Relaxed structures from a DFT study of these cases:
- an O vacancy with added H near the interface of amorphous Al2O3 on bixbyite In2O3(001)
- an O vacancy near the interface of amorphous Al2O3 on bixbyite In2O3(001)

They can include metastable forms and reference structures, such as a clean host or a free molecule. Learned potentials proposed many of the starting structures, and made any amorphous part.

A periodic cell (Al44HIn48O137, charge +3), relaxed in r2SCAN:
230
Lattice="10.1571 0 0 0 10.1571 0 0 0 26.5713" pbc="T T T"
O 1.579 1.082 -0.001
O 6.547 3.994 0.146
O 1.975 4.544 0.233
O 3.865 9.425 0.33
In 0.069 4.983 0.925
In 2.657 7.716 0.857
In 0.194 9.778 1.021
In 7.881 2.665 1.1
In 5.261 5.372 1.136
In 7.56 7.716 1.082
In 5.272 0.545 1.215
In 2.706 2.787 1.177
O 9.295 1.194 2.075
O 1.146 6.384 2.119
O 6.293 9.077 2.104
O 4.192 4.017 2.295
O 3.962 6.761 2.278
O 9.034 8.613 2.446
O 1.695 9.096 2.379
O 3.665 1.303 2.548
O 8.786 4.123 2.454
O 6.736 6.293 2.467
O 6.499 1.712 2.627
O 1.44 3.551 2.719
In 2.622 5.227 3.232
In 7.806 0.083 3.27
In 9.95 2.643 3.582
In 0.448 7.721 3.586
In 5.482 7.741 3.561
In 4.921 2.625 3.739
In 2.638 0.074 3.901
In 7.809 5.226 3.955
O 1.264 1.588 4.736
O 3.992 8.68 4.736
O 8.7 1.247 4.843
O 6.454 3.697 4.785
O 9.098 6.776 4.79
O 6.765 9.192 4.836
O 1.736 6.283 4.864
O 3.666 4.077 5.032
O 6.312 6.486 5.169
O 1.218 9.049 5.185
O 4.048 1.313 5.305
O 9.224 3.99 5.273
In 2.508 2.631 6.016
In 0.076 0.432 6.148
In 5.251 4.989 6.082
In 2.651 7.728 6.139
In 7.755 2.669 6.152
In 0.142 5.559 6.177
In 7.742 7.777 6.152
In 5.207 9.93 6.16
O 6.326 1.353 7.171
O 1.434 4.048 7.242
O 9.134 9.103 7.174
O 4.042 6.251 7.274
O 1.651 1.278 7.511
O 6.592 4.153 7.54
O 8.685 6.319 7.531
O 3.608 9.1 7.517
O 9.055 1.73 7.641
O 1.244 6.869 7.598
O 6.377 8.731 7.603
In 7.72 0.124 8.403
In 2.484 5.472 8.547
In 0.451 2.692 8.743
In 5.807 2.667 8.796
In 4.864 7.803 8.759
In 9.872 7.797 8.763
In 2.57 0.088 8.991
H 3.173 2.771 8.983
In 7.734 5.276 9.095
O 3.829 2.149 9.332
O 9.1 3.668 9.861
O 6.39 6.839 9.866
O 1.299 8.741 9.877
O 6.695 1.212 9.998
O 1.718 4.125 9.975
O 3.605 6.506 9.994
O 8.698 9.227 9.951
O 1.326 1.367 10.32
O 6.392 4.064 10.319
O 9.175 6.433 10.319
O 4.056 9.366 10.277
In 7.81 2.725 11.342
In 0.109 4.911 11.346
In 5.251 5.632 11.326
In 7.745 7.777 11.34
In 0.126 10.007 11.324
In 2.606 2.697 11.445
In 2.688 7.913 11.359
In 5.229 0.472 11.482
O 4.112 4.044 12.127
O 1.234 6.474 12.323
O 6.31 9.09 12.286
O 9.202 1.388 12.363
O 6.809 6.345 12.63
O 6.435 1.822 12.651
O 8.748 4.138 12.67
O 4.04 6.914 12.686
O 9.126 8.768 12.655
O 1.695 9.258 12.665
O 3.646 1.331 12.759
O 1.321 3.699 12.772
In 2.716 5.329 13.404
In 7.723 0.124 13.479
In 4.945 2.793 13.881
In 0.426 7.74 13.865
In 9.975 2.765 13.99
In 5.51 7.745 14.006
In 7.877 5.331 14.217
In 2.534 0.11 14.335
O 3.809 4.285 14.794
O 8.919 7.012 14.898
O 6.983 8.977 14.907
O 4.16 9.103 14.977
O 1.064 1.477 15.104
O 6.719 3.598 15.086
O 8.682 1.163 15.192
O 5.801 1.278 15.166
O 2.114 6.359 15.225
O 6.08 6.141 15.282
O 9.355 4.207 15.386
O 1.094 8.985 15.429
Al 7.249 2.026 15.8
Al 8.017 8.109 15.977
Al 4.774 0.199 16.077
Al 10.146 0.213 16.132
O 3.333 1.216 16.257
Al 6.046 4.741 16.309
Al 3.1 4.959 16.304
O 1.629 3.933 16.442
Al 1.732 7.323 16.715
Al 1.915 2.153 16.791
Al 0.069 4.799 16.799
O 9.136 9.099 16.939
O 4.63 4.085 17.135
O 0.175 6.532 17.249
O 7.5 4.879 17.396
O 7.058 7.619 17.352
O 7.32 2.105 17.548
O 5.644 9.973 17.518
O 0.619 1.131 17.559
O 3.028 6.233 17.59
O 1.452 8.579 17.985
O 9.8 3.975 18.401
Al 7.496 6.314 18.414
Al 9.855 8.147 18.366
O 2.427 2.836 18.522
Al 8.033 3.476 18.466
Al 5.879 8.412 18.493
Al 4.156 3.237 18.613
Al 6.521 0.869 18.711
O 4.184 8.207 18.933
O 5.974 6.519 19.246
Al 0.733 0.73 19.307
Al 3.773 6.417 19.317
Al 2.588 8.774 19.305
O 4.997 1.825 19.37
O 8.8 6.977 19.439
Al 1.108 3.598 19.507
O 6.834 9.434 19.568
O 9.742 9.531 19.633
O 6.898 3.942 19.708
O 4.208 4.599 19.708
O 2.433 0.298 19.775
O 7.705 1.483 20.003
O 2.179 7.263 20.105
O 0.281 2.192 20.232
Al 5.903 5.303 20.612
O 1.833 4.732 20.656
Al 8.22 9.882 20.66
Al 3.938 1.021 20.776
Al 6.507 2.582 20.919
O 4.374 6.358 21.196
Al 8.506 6.837 21.25
Al 1.546 6.33 21.447
O 3.097 2.442 21.536
Al 3.631 4.234 21.516
O 5.561 1.22 21.724
Al 9.335 2.303 21.674
O 7.257 5.733 21.702
O 5.446 3.939 21.785
O 7.855 8.42 21.79
O 3.733 9.49 21.765
O 9.146 0.561 22.039
O 10 6.176 21.961
O 7.799 3.001 22.082
Al 4.001 7.734 22.215
O 0.239 3.402 22.615
O 2.358 7.303 22.747
Al 1.924 2.809 22.95
O 1.473 0.945 22.957
Al 6.908 4.236 23.073
O 2.84 4.463 23.116
Al 2.922 10.144 23.186
Al 6.918 8.317 23.335
Al 10.149 0.049 23.395
Al 9.947 4.987 23.374
Al 5.709 1.184 23.472
O 5.203 7.76 23.525
O 0.108 8.535 23.918
O 6.876 10.026 23.985
O 4.086 0.914 24.121
O 8.413 4.695 24.127
O 6.161 2.725 24.159
O 6.083 5.379 24.158
O 7.934 7.38 24.405
O 0.875 5.838 24.519
Al 1.74 7.636 24.461
O 2.502 9.286 24.616
O 1.726 3.002 24.731
O 9.483 1.007 24.794
Al 4.851 6.399 24.888
Al 2.431 4.781 25.042
Al 7.479 5.799 25.217
Al 7.905 0.332 25.369
O 3.139 6.78 25.352
Al 9.438 7.763 25.356
Al 0.464 2.169 25.601
Al 5.329 3.23 25.617
O 4.22 4.617 25.623
Al 3.21 0.419 25.73
O 6.049 6.755 26.274
O 0.862 8.031 26.299
O 8.596 9.122 26.296
O 4.229 1.968 26.442
O 6.93 1.156 26.518
O 8.788 6.322 26.494
O 9.599 3.179 26.561

A periodic cell (Al44HIn48O137, charge +3), relaxed in r2SCAN:
230
Lattice="10.1571 0 0 0 10.1571 0 0 0 26.5713" pbc="T T T"
O 6.546 3.993 0.144
O 1.975 4.565 0.23
O 3.86 9.423 0.334
In 2.648 7.715 0.848
In 0.061 4.973 0.922
In 0.19 9.768 1.012
In 7.874 2.663 1.099
In 5.248 5.371 1.126
In 7.553 7.699 1.079
In 5.266 0.549 1.215
In 2.705 2.793 1.151
O 9.285 1.179 2.062
O 1.113 6.384 2.116
O 6.287 9.077 2.098
O 4.189 4.016 2.287
O 3.944 6.761 2.276
O 9.023 8.593 2.446
O 1.681 9.089 2.38
O 3.659 1.303 2.542
O 8.761 4.109 2.471
O 6.716 6.288 2.476
O 6.5 1.719 2.653
O 1.409 3.549 2.667
In 2.58 5.227 3.206
In 7.802 0.057 3.255
In 9.958 2.62 3.559
In 0.431 7.713 3.596
In 5.457 7.766 3.551
In 4.907 2.622 3.734
In 2.63 0.075 3.889
In 7.788 5.221 3.972
O 1.271 1.591 4.737
O 3.975 8.7 4.739
O 8.736 1.185 4.812
O 9.069 6.771 4.815
O 6.409 3.71 4.905
O 3.562 4.06 4.937
O 1.713 6.298 4.863
O 6.75 9.21 4.854
O 6.285 6.509 5.154
O 1.204 9.056 5.178
O 4.061 1.337 5.311
O 9.188 3.965 5.269
In 5.051 5.086 5.917
In 2.504 2.615 6.048
In 7.779 2.555 6.066
In 0.111 0.421 6.177
In 0.118 5.545 6.181
In 2.613 7.773 6.167
In 7.715 7.78 6.182
In 5.193 9.955 6.182
O 6.32 1.468 7.213
O 1.421 4.058 7.217
O 3.96 6.345 7.224
O 9.135 9.086 7.182
O 1.682 1.278 7.531
O 8.605 6.238 7.537
O 3.605 9.163 7.53
O 9.083 1.739 7.598
O 1.191 6.859 7.598
O 6.374 8.787 7.619
O 5.805 4.361 7.775
In 7.758 0.152 8.417
H 5.419 5.033 8.36
In 2.46 5.463 8.54
In 0.495 2.696 8.755
In 4.848 7.845 8.783
In 9.895 7.816 8.795
In 5.659 2.565 8.946
In 2.64 0.16 9.084
In 7.821 5.3 9.226
O 3.963 1.812 9.824
O 9.119 3.669 9.849
O 6.396 6.83 9.846
O 1.329 8.754 9.88
O 6.832 1.208 10.012
O 1.692 4.155 9.977
O 3.635 6.439 9.969
O 8.716 9.218 9.953
O 1.255 1.378 10.328
O 6.435 4.061 10.311
O 4.077 9.221 10.314
O 9.217 6.465 10.363
In 7.844 2.709 11.35
In 5.266 5.634 11.349
In 0.133 10.012 11.346
In 5.163 0.528 11.42
In 2.667 2.701 11.37
In 0.151 4.903 11.371
In 7.726 7.829 11.353
In 2.688 7.878 11.358
O 4.14 4.057 12.144
O 1.251 6.469 12.343
O 6.279 9.142 12.266
O 9.205 1.392 12.396
O 6.413 1.844 12.622
O 6.829 6.366 12.617
O 8.769 4.148 12.664
O 4.048 6.904 12.691
O 9.114 8.789 12.668
O 1.698 9.242 12.668
O 3.624 1.338 12.816
O 1.363 3.675 12.757
In 2.731 5.31 13.414
In 7.679 0.158 13.477
In 4.939 2.782 13.882
In 0.427 7.754 13.861
In 10.006 2.764 13.988
In 5.503 7.764 14.001
In 7.889 5.334 14.212
In 2.545 0.118 14.326
O 3.841 4.296 14.813
O 8.931 7.011 14.901
O 6.987 8.974 14.895
O 4.159 9.102 15.001
O 1.076 1.474 15.118
O 6.731 3.6 15.084
O 8.692 1.163 15.2
O 5.828 1.271 15.159
O 2.126 6.351 15.232
O 6.097 6.15 15.266
O 9.373 4.21 15.38
O 1.108 8.98 15.437
Al 7.265 2.034 15.803
Al 8.018 8.111 15.968
Al 4.783 0.211 16.077
Al 10.15 0.216 16.132
O 3.355 1.238 16.27
Al 6.043 4.746 16.29
Al 3.108 4.972 16.311
O 1.642 3.937 16.45
Al 1.742 7.342 16.703
Al 1.924 2.154 16.793
Al 0.084 4.808 16.794
O 9.139 9.098 16.936
O 4.641 4.097 17.147
O 0.189 6.54 17.251
O 7.051 7.628 17.345
O 7.498 4.888 17.387
O 5.654 9.989 17.519
O 0.625 1.132 17.563
O 7.331 2.113 17.553
O 3.044 6.25 17.591
O 1.456 8.587 17.987
O 9.806 3.985 18.398
Al 7.484 6.322 18.403
Al 9.86 8.145 18.358
O 2.433 2.836 18.53
Al 8.037 3.496 18.455
Al 5.881 8.43 18.482
Al 4.161 3.24 18.613
Al 6.533 0.876 18.712
O 4.193 8.224 18.94
O 5.962 6.513 19.237
Al 0.737 0.728 19.306
Al 3.799 6.425 19.309
Al 2.592 8.777 19.303
O 5.007 1.832 19.379
O 8.791 6.977 19.432
Al 1.11 3.599 19.504
O 6.841 9.435 19.565
O 9.746 9.528 19.635
O 6.906 3.943 19.709
O 4.208 4.598 19.715
O 2.437 0.3 19.782
O 7.711 1.478 20.015
O 2.192 7.263 20.103
O 0.283 2.192 20.23
Al 5.903 5.298 20.608
O 1.832 4.728 20.664
Al 8.224 9.88 20.658
Al 3.939 1.023 20.775
Al 6.505 2.579 20.916
O 4.382 6.359 21.198
Al 8.502 6.837 21.24
Al 1.544 6.332 21.434
O 3.098 2.439 21.546
Al 3.63 4.234 21.516
O 5.56 1.217 21.728
Al 9.33 2.301 21.664
O 7.253 5.734 21.703
O 5.447 3.937 21.787
O 7.856 8.418 21.79
O 3.734 9.49 21.77
O 9.146 0.56 22.041
O 9.998 6.177 21.953
O 7.797 3 22.082
Al 3.999 7.734 22.209
O 0.236 3.399 22.615
O 2.356 7.299 22.741
O 1.471 0.947 22.972
Al 1.921 2.81 22.953
Al 6.907 4.236 23.065
O 2.844 4.461 23.124
Al 2.921 10.145 23.185
Al 6.918 8.312 23.331
Al 10.145 0.049 23.396
Al 9.942 4.988 23.364
Al 5.708 1.18 23.472
O 5.201 7.756 23.525
O 0.104 8.534 23.919
O 6.872 10.019 23.99
O 4.085 0.91 24.126
O 8.412 4.692 24.123
O 6.164 2.717 24.162
O 6.078 5.37 24.162
O 7.93 7.373 24.404
Al 1.736 7.633 24.448
O 0.865 5.845 24.514
O 2.503 9.279 24.614
O 1.719 3.009 24.737
O 9.476 1 24.801
Al 4.85 6.404 24.88
Al 2.428 4.79 25.036
Al 7.477 5.791 25.213
O 3.135 6.776 25.343
Al 7.899 0.322 25.374
Al 9.436 7.752 25.351
Al 0.458 2.165 25.597
Al 5.328 3.234 25.61
O 4.217 4.617 25.632
Al 3.208 0.412 25.726
O 6.043 6.756 26.274
O 0.857 8.028 26.299
O 8.591 9.109 26.298
O 4.233 1.967 26.44
O 6.93 1.142 26.533
O 8.782 6.312 26.494
O 1.579 1.079 26.565
O 9.596 3.172 26.566

A periodic cell (Al44HIn48O137, net moment 1 μB), relaxed in r2SCAN:
230
Lattice="10.1571 0 0 0 10.1571 0 0 0 26.5713" pbc="T T T"
O 6.484 4.026 0.128
O 1.973 4.519 0.262
O 3.886 9.48 0.337
In 2.684 7.771 0.931
In 0.217 9.835 1.046
In 7.885 2.699 1.102
In 0.092 4.976 1.055
In 7.605 7.761 1.118
In 5.299 0.582 1.233
In 2.713 2.792 1.238
In 5.35 5.432 1.254
O 9.321 1.247 2.078
O 1.204 6.438 2.131
O 6.318 9.108 2.112
O 4.204 4.044 2.268
O 4.01 6.797 2.321
O 9.077 8.662 2.448
O 1.725 9.167 2.391
O 3.675 1.339 2.547
O 8.761 4.141 2.465
O 6.802 6.347 2.505
O 6.514 1.749 2.612
O 1.393 3.634 2.695
In 7.835 0.126 3.309
In 2.662 5.252 3.313
In 0.481 7.766 3.63
In 5.52 7.786 3.634
In 9.974 2.675 3.663
In 4.937 2.663 3.764
In 2.662 0.14 3.97
In 7.823 5.244 4.026
O 1.339 1.689 4.812
O 6.465 3.703 4.798
O 9.116 6.816 4.795
O 4.001 8.717 4.757
O 6.788 9.21 4.843
O 8.737 1.279 4.861
O 1.74 6.343 4.88
O 3.683 4.126 4.985
O 6.33 6.482 5.202
O 1.243 9.105 5.197
O 4.095 1.335 5.286
O 9.217 4.029 5.269
In 0.137 0.487 6.21
In 2.649 2.674 6.182
In 7.765 2.698 6.22
In 5.268 4.966 6.16
In 0.154 5.585 6.213
In 2.665 7.771 6.2
In 7.764 7.798 6.196
In 5.225 9.954 6.205
O 6.322 1.368 7.182
O 1.357 4.066 7.22
O 4.06 6.316 7.245
O 9.17 9.127 7.185
O 6.68 4.133 7.547
O 8.71 6.34 7.542
O 3.632 9.161 7.545
O 1.722 1.288 7.572
O 9.107 1.743 7.633
O 1.296 6.856 7.635
O 6.399 8.742 7.621
H 4.03 3.438 7.733
In 7.741 0.171 8.408
In 2.564 5.354 8.5
In 0.491 2.698 8.769
In 5.552 2.683 8.782
In 4.861 7.791 8.768
In 9.909 7.797 8.777
In 2.657 0.148 9.103
In 7.739 5.249 9.086
O 6.398 6.822 9.849
O 6.77 1.284 9.943
O 3.991 1.747 9.912
O 9.097 3.671 9.856
O 1.311 8.753 9.898
O 8.698 9.223 9.948
O 1.701 4.131 9.987
O 3.615 6.403 9.987
O 6.343 4.058 10.29
O 9.168 6.438 10.332
O 4.074 9.164 10.321
O 1.24 1.364 10.352
In 5.177 0.536 11.338
In 7.771 2.712 11.282
In 0.109 4.887 11.316
In 5.238 5.604 11.3
In 2.669 7.843 11.331
In 7.708 7.797 11.296
In 0.102 10.002 11.316
In 2.661 2.673 11.364
O 4.121 4.033 12.17
O 6.262 9.135 12.246
O 1.215 6.436 12.346
O 9.161 1.376 12.381
O 6.405 1.821 12.639
O 8.728 4.12 12.643
O 6.787 6.366 12.618
O 1.333 3.651 12.749
O 4.015 6.877 12.696
O 9.078 8.772 12.656
O 1.662 9.203 12.678
O 3.611 1.302 12.845
In 7.655 0.135 13.443
In 2.713 5.273 13.384
In 0.382 7.743 13.814
In 4.911 2.741 13.869
In 9.973 2.729 13.928
In 5.5 7.748 13.948
In 7.857 5.315 14.162
In 2.553 0.067 14.299
O 3.791 4.24 14.813
O 8.901 6.989 14.887
O 6.965 8.965 14.901
O 4.144 9.037 15.016
O 1.054 1.419 15.091
O 6.707 3.572 15.096
O 8.672 1.129 15.21
O 5.793 1.237 15.207
O 2.125 6.294 15.246
O 9.333 4.174 15.34
O 6.082 6.144 15.264
O 1.096 8.907 15.457
Al 7.241 2.001 15.793
Al 7.993 8.084 15.964
Al 4.772 0.133 16.099
Al 10.129 0.181 16.104
O 3.338 1.166 16.271
Al 6.027 4.742 16.273
Al 3.048 4.935 16.285
O 1.592 3.877 16.427
Al 1.91 2.096 16.731
Al 0.048 4.783 16.727
Al 1.675 7.318 16.666
O 9.13 9.07 16.939
O 4.624 4.092 17.121
O 0.114 6.515 17.206
O 7.465 4.875 17.398
O 7.06 7.6 17.366
O 0.625 1.084 17.54
O 7.297 2.059 17.558
O 2.856 6.131 17.636
O 5.574 9.891 17.59
O 1.467 8.512 18.028
O 9.762 3.94 18.323
Al 8.001 3.468 18.418
Al 7.594 6.318 18.409
Al 9.87 8.133 18.367
O 2.449 2.776 18.472
Al 4.169 3.197 18.561
Al 5.854 8.292 18.584
Al 6.513 0.808 18.718
O 4.144 7.997 18.988
Al 0.76 0.705 19.276
O 5.013 1.811 19.378
Al 1.095 3.59 19.355
Al 3.365 6.223 19.394
O 6.208 6.59 19.403
Al 2.6 8.718 19.359
O 8.904 6.95 19.455
O 6.82 9.402 19.605
O 9.746 9.533 19.617
O 6.931 3.907 19.722
O 4.286 4.564 19.657
O 2.461 0.271 19.768
O 7.722 1.444 20.034
O 0.306 2.193 20.173
O 1.879 4.875 20.262
O 2.107 7.322 20.3
Al 5.947 5.312 20.598
Al 8.24 9.833 20.66
Al 3.94 1.015 20.77
Al 6.497 2.564 20.914
O 4.294 6.263 21.216
Al 8.573 6.782 21.258
Al 3.698 4.245 21.422
O 3.111 2.48 21.51
Al 9.274 2.269 21.566
Al 1.665 6.166 21.639
O 5.546 1.223 21.731
O 7.314 5.675 21.735
O 5.455 3.943 21.789
O 7.905 8.371 21.797
O 3.748 9.498 21.77
O 9.176 0.539 22.016
O 10.057 6.116 22.005
O 7.768 2.949 22.102
Al 3.997 7.722 22.192
O 0.159 3.389 22.509
O 2.508 4.679 22.701
Al 1.841 2.859 22.814
O 1.503 0.975 22.935
O 2.406 7.354 22.859
Al 6.944 4.237 23.08
Al 2.945 0 23.199
Al 6.95 8.298 23.337
Al 0.017 0.08 23.393
Al 9.962 4.953 23.403
Al 5.742 1.19 23.475
O 5.227 7.745 23.486
O 0.12 8.574 23.941
O 6.912 10.026 23.973
O 4.12 0.926 24.12
O 6.175 2.734 24.161
O 8.436 4.67 24.167
O 6.129 5.394 24.162
O 7.958 7.377 24.426
Al 1.765 7.711 24.535
O 1.681 3.147 24.597
O 0.862 5.87 24.561
O 2.503 9.359 24.654
O 9.508 1.061 24.774
Al 4.84 6.365 24.885
Al 2.34 4.869 25.14
O 4.122 4.593 25.306
Al 7.496 5.8 25.253
Al 7.94 0.36 25.364
O 3.146 6.817 25.438
Al 9.459 7.774 25.38
Al 0.486 2.255 25.568
Al 5.28 3.277 25.571
Al 3.239 0.481 25.745
O 6.031 6.737 26.281
O 0.887 8.07 26.31
O 8.622 9.152 26.29
O 4.232 2.019 26.432
O 1.608 1.176 26.523
O 6.957 1.181 26.505
O 9.605 3.233 26.546
O 8.802 6.343 26.528

A periodic cell (Al44HIn48O137, charge +2, net moment 1 μB), relaxed in r2SCAN:
230
Lattice="10.1571 0 0 0 10.1571 0 0 0 26.5713" pbc="T T T"
O 6.554 4.001 0.133
O 1.972 4.54 0.214
O 3.868 9.42 0.325
In 2.655 7.715 0.876
In 0.082 4.966 0.962
In 0.201 9.783 1.033
In 7.883 2.665 1.108
In 5.277 5.378 1.148
In 7.573 7.713 1.096
In 5.272 0.54 1.222
In 2.71 2.793 1.173
O 9.302 1.2 2.077
O 1.165 6.395 2.118
O 6.299 9.074 2.106
O 4.194 4.013 2.268
O 3.974 6.761 2.281
O 9.047 8.617 2.446
O 1.703 9.107 2.385
O 3.66 1.31 2.535
O 8.778 4.123 2.455
O 6.745 6.294 2.471
O 6.501 1.71 2.619
O 1.415 3.578 2.679
In 7.813 0.086 3.281
In 2.634 5.225 3.255
In 9.962 2.651 3.603
In 0.46 7.726 3.601
In 5.49 7.739 3.582
In 4.922 2.634 3.734
In 2.644 0.096 3.919
In 7.806 5.223 3.974
O 3.994 8.688 4.735
O 8.717 1.25 4.842
O 1.294 1.63 4.762
O 6.451 3.688 4.784
O 9.098 6.785 4.79
O 6.771 9.187 4.834
O 1.73 6.302 4.865
O 3.661 4.103 4.984
O 6.313 6.47 5.179
O 1.227 9.069 5.188
O 4.064 1.316 5.284
O 9.221 4.002 5.257
In 2.563 2.652 6.071
In 5.247 4.963 6.116
In 0.096 0.452 6.166
In 7.767 2.676 6.16
In 0.141 5.566 6.189
In 2.656 7.738 6.154
In 7.743 7.778 6.162
In 5.212 9.938 6.165
O 6.331 1.357 7.161
O 1.38 4.052 7.231
O 4.056 6.3 7.25
O 9.144 9.111 7.175
O 1.669 1.284 7.535
O 6.674 4.153 7.527
O 8.696 6.337 7.536
O 3.612 9.125 7.522
O 9.068 1.73 7.639
O 1.271 6.858 7.617
O 6.382 8.738 7.604
In 7.72 0.14 8.401
In 2.536 5.413 8.517
In 0.451 2.699 8.75
In 5.741 2.698 8.758
In 4.862 7.805 8.754
In 9.884 7.794 8.759
In 2.566 0.08 9.015
H 3.225 2.659 8.978
In 7.742 5.276 9.092
O 3.818 2.064 9.47
O 9.092 3.67 9.867
O 6.391 6.843 9.861
O 1.291 8.736 9.892
O 6.68 1.243 9.976
O 1.702 4.129 9.989
O 3.607 6.491 9.991
O 8.691 9.232 9.95
O 1.288 1.362 10.335
O 6.377 4.071 10.309
O 9.172 6.439 10.327
O 4.051 9.335 10.293
In 7.791 2.727 11.321
In 0.108 4.908 11.337
In 5.241 5.628 11.309
In 7.734 7.782 11.325
In 0.109 10.008 11.321
In 5.223 0.484 11.45
In 2.6 2.694 11.435
In 2.681 7.895 11.352
O 4.109 4.043 12.143
O 1.228 6.466 12.337
O 6.3 9.101 12.279
O 9.182 1.389 12.372
O 6.425 1.823 12.645
O 6.798 6.353 12.629
O 8.742 4.136 12.668
O 4.032 6.909 12.691
O 9.11 8.77 12.658
O 1.682 9.246 12.67
O 3.64 1.325 12.77
O 1.323 3.692 12.786
In 2.716 5.319 13.404
In 7.707 0.13 13.47
In 4.937 2.793 13.867
In 0.415 7.746 13.851
In 9.967 2.761 13.977
In 5.507 7.748 13.989
In 7.874 5.333 14.204
In 2.535 0.106 14.32
O 3.823 4.292 14.807
O 8.918 7.009 14.902
O 6.975 8.981 14.905
O 4.155 9.098 14.985
O 1.061 1.468 15.104
O 6.718 3.6 15.084
O 8.678 1.159 15.199
O 5.796 1.283 15.17
O 2.118 6.345 15.236
O 6.087 6.153 15.285
O 9.352 4.203 15.387
O 1.098 8.969 15.437
Al 7.246 2.028 15.796
Al 8.008 8.108 15.97
Al 4.77 0.199 16.075
Al 10.143 0.211 16.127
O 3.331 1.214 16.268
Al 6.036 4.743 16.295
Al 3.095 4.969 16.304
O 1.629 3.932 16.448
Al 1.727 7.337 16.701
Al 1.911 2.149 16.784
Al 0.071 4.802 16.79
O 9.132 9.095 16.935
O 4.63 4.09 17.143
O 0.175 6.535 17.25
O 7.49 4.883 17.392
O 7.054 7.626 17.354
O 7.318 2.105 17.548
O 5.639 9.976 17.52
O 0.614 1.128 17.558
O 3.026 6.239 17.595
O 1.448 8.58 17.989
O 9.795 3.979 18.396
Al 7.488 6.317 18.408
Al 9.852 8.143 18.359
O 2.423 2.83 18.523
Al 8.027 3.486 18.454
Al 5.874 8.415 18.491
Al 4.151 3.235 18.61
Al 6.52 0.869 18.71
O 4.182 8.21 18.939
O 5.969 6.518 19.245
Al 0.73 0.726 19.302
Al 3.771 6.416 19.315
Al 2.583 8.771 19.308
O 4.995 1.825 19.372
O 8.794 6.975 19.435
Al 1.101 3.597 19.498
O 6.829 9.433 19.569
O 9.737 9.528 19.631
O 6.897 3.938 19.706
O 4.205 4.596 19.708
O 2.429 0.295 19.777
O 7.702 1.476 20.007
O 2.178 7.26 20.109
O 0.276 2.189 20.225
O 1.828 4.731 20.647
Al 5.901 5.3 20.609
Al 8.217 9.878 20.66
Al 3.938 1.018 20.775
Al 6.504 2.58 20.917
O 4.373 6.357 21.195
Al 8.505 6.834 21.246
O 3.096 2.439 21.532
Al 3.63 4.23 21.509
Al 1.549 6.324 21.452
O 5.559 1.218 21.725
Al 9.33 2.299 21.667
O 7.257 5.729 21.695
O 5.444 3.938 21.782
O 7.855 8.416 21.79
O 3.734 9.489 21.763
O 9.145 0.557 22.037
O 10 6.173 21.957
O 7.796 2.999 22.08
Al 4.002 7.732 22.217
O 0.234 3.401 22.604
O 2.358 7.306 22.747
O 1.472 0.942 22.948
Al 1.918 2.808 22.941
Al 6.909 4.234 23.074
O 2.829 4.467 23.1
Al 2.922 10.144 23.184
Al 6.922 8.312 23.341
Al 10.149 0.048 23.396
Al 9.946 4.986 23.372
Al 5.711 1.182 23.473
O 5.206 7.76 23.523
O 0.107 8.535 23.918
O 6.88 10.024 23.985
O 4.087 0.911 24.116
O 8.414 4.691 24.125
O 6.161 2.725 24.154
O 6.091 5.384 24.151
O 7.939 7.375 24.407
O 0.877 5.84 24.507
Al 1.742 7.637 24.468
O 2.504 9.287 24.613
O 1.722 3.002 24.717
O 9.483 1.01 24.789
Al 4.852 6.388 24.893
Al 2.43 4.784 25.035
Al 7.482 5.792 25.228
O 3.141 6.776 25.346
Al 7.909 0.332 25.373
Al 9.441 7.759 25.363
Al 0.465 2.172 25.601
Al 5.331 3.227 25.618
O 4.221 4.611 25.599
Al 3.213 0.418 25.731
O 6.052 6.75 26.273
O 0.87 8.032 26.293
O 8.601 9.122 26.297
O 4.232 1.964 26.434
O 6.929 1.161 26.512
O 8.796 6.319 26.499
O 1.582 1.082 26.561
O 9.597 3.18 26.556
